Relaxed crystal structures

Nb2Ga5 (P4/mbm), relaxed in r2SCAN:
{"group": "P4/mbm", "cell": {"a": 9.219, "c": 2.804}, "sites": [["Nb", "4g", 0.1811, 0.6811, 0], ["Ga", "2c", 0, 0.5, 0.5], ["Ga", "8j", 0.0592, 0.2076, 0.5]]}

NbGa3 (Pm-3m), relaxed in r2SCAN:
{"group": "Pm-3m", "cell": {"a": 3.989}, "sites": [["Nb", "1a", 0, 0, 0], ["Ga", "3c", 0, 0.5, 0.5]]}

Nb8Ga (Fmmm), relaxed in r2SCAN:
{"group": "Fmmm", "cell": {"a": 4.608, "b": 9.84, "c": 14.074}, "sites": [["Nb", "8h", 0, 0.3296, 0], ["Nb", "8i", 0, 0, 0.3381], ["Nb", "16m", 0, 0.1649, 0.1658], ["Ga", "4a", 0, 0, 0]]}

Nb7Ga (Im-3m), relaxed in r2SCAN:
{"group": "Im-3m", "cell": {"a": 6.56}, "sites": [["Ga", "2a", 0, 0, 0], ["Nb", "6b", 0, 0.5, 0.5], ["Nb", "8c", 0.25, 0.25, 0.25]]}
